Relaxed structures: Immm CsO(011) on Fm-3m MgS(100)

7 cells of CsO(011) on 11 of MgS(100), with [51-1] along [01-2]; the film is strained by +1.9% and −1.7% in the plane and −0.1% along its normal. The learned potential PET-MAD placed the film on the substrate, for up to three pairs of terminations. DFT then relaxed up to 6 Å on each side of the interface, with the rest of the substrate held and the rest of the film rigid, and the same atoms of each slab alone.

The interface (56 Cs, 77 Mg, 56 O and 77 S atoms), relaxed in r2SCAN+rVV10:
266
Lattice="3.6629 10.9889 0 -10.9889 7.3259 0 0 0 50.4" pbc="T T F"
S -1.833 1.828 7.047
S -5.496 5.491 7.047
S -1.833 5.491 7.047
S 1.83 5.491 7.047
S -9.159 9.153 7.047
S -5.496 9.153 7.047
S -1.833 9.153 7.047
S 1.83 9.153 7.047
S -5.496 12.816 7.047
S -1.833 12.816 7.047
S -5.496 16.479 7.047
Mg -3.666 3.662 7.231
Mg -0.003 3.662 7.231
Mg -7.329 7.325 7.231
Mg -3.666 7.325 7.231
Mg -0.003 7.325 7.231
Mg -7.329 10.988 7.231
Mg -3.666 10.988 7.231
Mg -0.003 10.988 7.231
Mg 3.66 10.988 7.231
Mg -7.329 14.651 7.231
Mg -3.666 14.651 7.231
Mg -1.832 1.83 9.659
S -3.664 3.66 9.738
S -0.001 3.66 9.738
Mg -5.495 5.493 9.659
Mg -1.832 5.493 9.659
Mg 1.831 5.494 9.659
S -7.327 7.323 9.738
S -3.664 7.323 9.738
S -0.001 7.323 9.738
Mg -9.158 9.156 9.659
Mg -5.495 9.156 9.659
Mg -1.832 9.156 9.659
Mg 1.831 9.156 9.659
S -7.327 10.986 9.738
S -3.664 10.986 9.738
S -0.001 10.986 9.738
S 3.662 10.986 9.738
Mg -5.495 12.819 9.659
Mg -1.832 12.819 9.659
S -7.327 14.649 9.738
S -3.664 14.649 9.738
Mg -5.495 16.482 9.659
Mg 0 0 12.302
S -1.831 1.831 12.302
Mg -3.663 3.663 12.302
Mg 0 3.663 12.302
S -5.494 5.494 12.302
S -1.831 5.494 12.302
S 1.831 5.494 12.302
Mg -7.326 7.326 12.302
Mg -3.663 7.326 12.302
Mg 0 7.326 12.302
S -9.157 9.157 12.302
S -5.494 9.157 12.302
S -1.832 9.157 12.302
S 1.831 9.157 12.302
Mg -7.326 10.989 12.302
Mg -3.663 10.989 12.302
Mg 0 10.989 12.302
S -5.494 12.82 12.302
S -1.832 12.82 12.302
Mg -7.326 14.652 12.302
Mg -3.663 14.652 12.302
S -5.494 16.483 12.302
S 0 0 14.892
Mg -1.831 1.831 14.892
S -3.663 3.663 14.892
S 0 3.663 14.892
Mg -5.494 5.494 14.892
Mg -1.831 5.494 14.892
Mg 1.831 5.494 14.892
S -7.326 7.326 14.892
S -3.663 7.326 14.892
S 0 7.326 14.892
Mg -9.157 9.157 14.892
Mg -5.494 9.157 14.892
Mg -1.832 9.157 14.892
Mg 1.831 9.157 14.892
S -7.326 10.989 14.892
S -3.663 10.989 14.892
S 0 10.989 14.892
Mg -5.494 12.82 14.892
Mg -1.832 12.82 14.892
S -7.326 14.652 14.892
S -3.663 14.652 14.892
Mg -5.494 16.483 14.892
Mg 0 0 17.482
S -1.831 1.831 17.482
Mg -3.663 3.663 17.482
Mg 0 3.663 17.482
S -5.494 5.494 17.482
S -1.831 5.494 17.482
S 1.831 5.494 17.482
Mg -7.326 7.326 17.482
Mg -3.663 7.326 17.482
Mg 0 7.326 17.482
S -9.157 9.157 17.482
S -5.494 9.157 17.482
S -1.832 9.157 17.482
S 1.831 9.157 17.482
Mg -7.326 10.989 17.482
Mg -3.663 10.989 17.482
Mg 0 10.989 17.482
S -5.494 12.82 17.482
S -1.832 12.82 17.482
Mg -7.326 14.652 17.482
Mg -3.663 14.652 17.482
S -5.494 16.483 17.482
S -0.001 0 20.052
Mg -1.832 1.837 20.125
S -3.662 3.667 20.07
S 0.001 3.665 20.054
Mg -5.496 5.493 20.134
Mg -1.83 5.501 20.125
Mg 1.83 5.495 20.12
S -7.324 7.323 20.069
S -3.665 7.327 20.072
S 0.003 7.33 20.061
Mg -9.155 9.154 20.118
Mg -5.495 9.155 20.135
Mg -1.831 9.162 20.126
Mg 1.829 9.161 20.123
S -7.326 10.987 20.061
S -3.665 10.987 20.075
S 0.003 10.994 20.067
Mg -5.492 12.817 20.13
Mg -1.832 12.821 20.129
S -3.663 14.649 20.075
S -7.328 14.65 20.056
Mg -5.491 16.479 20.122
Mg 0.008 3.663 22.548
Mg 3.659 10.982 22.541
Mg -7.341 14.644 22.546
Mg -3.643 3.682 22.58
Mg -7.346 7.32 22.583
Mg -3.65 7.332 22.583
Mg 0.018 7.338 22.564
Mg -7.347 10.982 22.561
Mg -3.66 10.983 22.593
Mg 0.022 11.01 22.578
Mg -3.673 14.643 22.597
S -9.164 9.153 22.742
S -1.822 9.161 22.746
S -5.505 16.477 22.744
S -1.817 1.845 22.763
S -5.496 5.492 22.769
S -1.817 5.506 22.753
S 1.829 5.494 22.754
S -5.503 9.153 22.777
S 1.838 9.165 22.765
S -5.507 12.814 22.762
S -1.827 12.819 22.753
Cs 0.369 1.216 26.243
Cs -6.441 15.345 26.249
Cs -0.145 5.388 26.256
Cs -5.418 6.966 26.277
Cs -0.687 9.563 26.284
Cs -5.924 11.161 26.26
Cs -1.236 13.758 26.294
O -3.272 5.093 26.962
O -8.463 6.663 26.958
O 1.461 7.697 26.961
O -3.769 9.283 26.964
O -8.989 10.841 26.957
O 0.914 11.888 26.961
O -4.272 13.471 26.966
O 0.97 3.382 28.028
O -9.502 6.537 28.022
O 0.451 7.565 28.049
O -5.307 13.355 28.035
O -4.268 4.978 28.069
O -4.787 9.172 28.051
O -0.08 11.763 28.067
Cs -2.069 3.107 28.684
Cs -2.594 7.288 28.694
Cs -7.819 8.857 28.698
Cs 2.125 9.908 28.689
Cs -3.114 11.473 28.706
Cs -8.338 13.04 28.695
Cs -3.637 15.667 28.706
Cs 0.81 3.336 31.127
Cs -4.423 4.906 31.127
Cs -9.655 6.476 31.127
Cs 0.287 7.522 31.127
Cs -4.946 9.092 31.127
Cs -0.237 11.709 31.127
Cs -5.469 13.278 31.127
O -2.256 3.062 31.754
O -2.78 7.249 31.754
O -8.012 8.818 31.754
O 1.93 9.865 31.754
O -3.303 11.435 31.754
O -8.536 13.005 31.754
O -3.826 15.621 31.754
O -3.209 2.938 32.915
O 1.5 5.555 32.915
O -3.733 7.124 32.915
O -8.965 8.694 32.915
O 0.977 9.741 32.915
O -4.256 11.311 32.915
O -4.779 15.497 32.915
Cs -1.051 1.089 33.546
Cs -1.574 5.275 33.546
Cs -6.807 6.845 33.546
Cs -2.097 9.462 33.546
Cs -7.33 11.031 33.546
Cs -2.621 13.648 33.546
Cs -7.853 15.218 33.546
Cs -3.377 2.895 35.977
Cs 1.333 5.512 35.977
Cs -3.9 7.082 35.977
Cs -9.133 8.651 35.977
Cs 0.809 9.698 35.977
Cs -4.423 11.268 35.977
Cs -4.947 15.454 35.977
O -1.21 1.052 36.605
O -1.734 5.238 36.605
O -6.966 6.808 36.605
O -2.257 9.424 36.605
O -7.49 10.994 36.605
O -2.78 13.61 36.605
O -8.013 15.18 36.605
O -2.687 5.114 37.765
O -7.92 6.684 37.765
O 2.023 7.73 37.765
O -3.21 9.3 37.765
O -8.443 10.87 37.765
O 1.499 11.916 37.765
O -3.733 13.486 37.765
Cs -0.528 3.265 38.397
Cs -5.761 4.835 38.397
Cs -1.051 7.451 38.397
Cs -6.284 9.021 38.397
Cs -1.575 11.637 38.397
Cs -6.807 13.207 38.397
Cs -7.331 17.393 38.397
Cs -2.895 5.057 40.837
Cs -8.128 6.627 40.837
Cs 1.815 7.673 40.837
Cs -3.418 9.243 40.837
Cs -8.651 10.813 40.837
Cs 1.291 11.86 40.837
Cs -3.941 13.429 40.837
O -0.708 3.188 41.468
O -5.94 4.758 41.468
O -1.231 7.374 41.468
O -6.464 8.944 41.468
O -1.754 11.56 41.468
O -6.987 13.13 41.468
O -7.51 17.317 41.468
O -1.706 3.067 42.591
O -6.939 4.636 42.591
O -2.229 7.253 42.591
O -7.462 8.823 42.591
O 2.48 9.869 42.591
O -2.752 11.439 42.591
O -7.985 13.009 42.591
Cs 0.39 1.189 43.313
Cs -0.134 5.375 43.313
Cs -5.366 6.945 43.313
Cs -0.657 9.561 43.313
Cs -5.89 11.131 43.313
Cs -1.18 13.747 43.313
Cs -6.413 15.317 43.313

The strained slab of Immm CsO(011) alone (56 Cs and 56 O atoms), relaxed in r2SCAN+rVV10:
112
Lattice="3.6629 10.9889 0 -10.9889 7.3259 0 0 0 30.24" pbc="T T F"
Cs -0.106 5.414 6.599
Cs -5.359 6.982 6.602
Cs -10.572 8.553 6.599
Cs -0.641 9.599 6.603
Cs -5.873 11.168 6.601
Cs -1.175 13.782 6.605
Cs -6.39 15.355 6.6
O -3.236 5.106 7.298
O -8.451 6.678 7.303
O 1.488 7.724 7.3
O -3.752 9.292 7.303
O -8.973 10.864 7.301
O 0.956 11.91 7.3
O -4.268 13.479 7.305
O 0.988 3.414 8.385
O -4.256 4.982 8.389
O -9.481 6.553 8.386
O 0.463 7.599 8.387
O -4.776 9.168 8.389
O -0.064 11.785 8.391
O -5.297 13.355 8.387
Cs -2.053 3.121 9.055
Cs -2.578 7.301 9.058
Cs -7.805 8.875 9.067
Cs 2.136 9.924 9.06
Cs -3.099 11.488 9.065
Cs -8.327 13.063 9.064
Cs -3.621 15.677 9.067
Cs 0.823 3.348 11.493
Cs -4.41 4.917 11.493
Cs -9.642 6.487 11.493
Cs 0.3 7.534 11.493
Cs -4.933 9.103 11.493
Cs -0.223 11.72 11.493
Cs -5.456 13.29 11.493
O -2.243 3.074 12.12
O -2.766 7.26 12.12
O -7.999 8.83 12.12
O 1.943 9.876 12.12
O -3.29 11.446 12.12
O -8.523 13.016 12.12
O -3.813 15.632 12.12
O -3.196 2.949 13.281
O 1.513 5.566 13.281
O -3.72 7.136 13.281
O -8.952 8.706 13.281
O 0.99 9.752 13.281
O -4.243 11.322 13.281
O -4.766 15.508 13.281
Cs -1.038 1.1 13.913
Cs -1.561 5.287 13.913
Cs -6.794 6.856 13.913
Cs -2.084 9.473 13.913
Cs -7.317 11.043 13.913
Cs -2.607 13.659 13.913
Cs -7.84 15.229 13.913
Cs -3.364 2.907 16.343
Cs 1.346 5.523 16.343
Cs -3.887 7.093 16.343
Cs -9.12 8.663 16.343
Cs 0.822 9.709 16.343
Cs -4.41 11.279 16.343
Cs -4.934 15.465 16.343
O -1.197 1.063 16.971
O -1.72 5.249 16.971
O -6.953 6.819 16.971
O -2.244 9.435 16.971
O -7.476 11.005 16.971
O -2.767 13.622 16.971
O -8 15.192 16.971
O -2.674 5.125 18.131
O -7.906 6.695 18.131
O 2.036 7.742 18.131
O -3.197 9.311 18.131
O -8.43 10.881 18.131
O 1.512 11.928 18.131
O -3.72 13.498 18.131
Cs -0.515 3.276 18.763
Cs -5.748 4.846 18.763
Cs -1.038 7.462 18.763
Cs -6.271 9.032 18.763
Cs -1.562 11.648 18.763
Cs -6.794 13.218 18.763
Cs -7.318 17.405 18.763
Cs -2.882 5.068 21.203
Cs -8.114 6.638 21.203
Cs 1.828 7.684 21.203
Cs -3.405 9.254 21.203
Cs -8.638 10.824 21.203
Cs 1.304 11.871 21.203
Cs -3.928 13.441 21.203
O -0.695 3.199 21.834
O -5.927 4.769 21.834
O -1.218 7.385 21.834
O -6.45 8.955 21.834
O -1.741 11.572 21.834
O -6.974 13.141 21.834
O -7.497 17.328 21.834
O -1.693 3.078 22.957
O -6.926 4.648 22.957
O -2.216 7.264 22.957
O -7.449 8.834 22.957
O 2.493 9.88 22.957
O -2.739 11.45 22.957
O -7.972 13.02 22.957
Cs -0.121 5.386 23.679
Cs -5.353 6.956 23.679
Cs -10.586 8.526 23.679
Cs -0.644 9.572 23.679
Cs -5.877 11.142 23.679
Cs -1.167 13.759 23.679
Cs -6.4 15.328 23.679
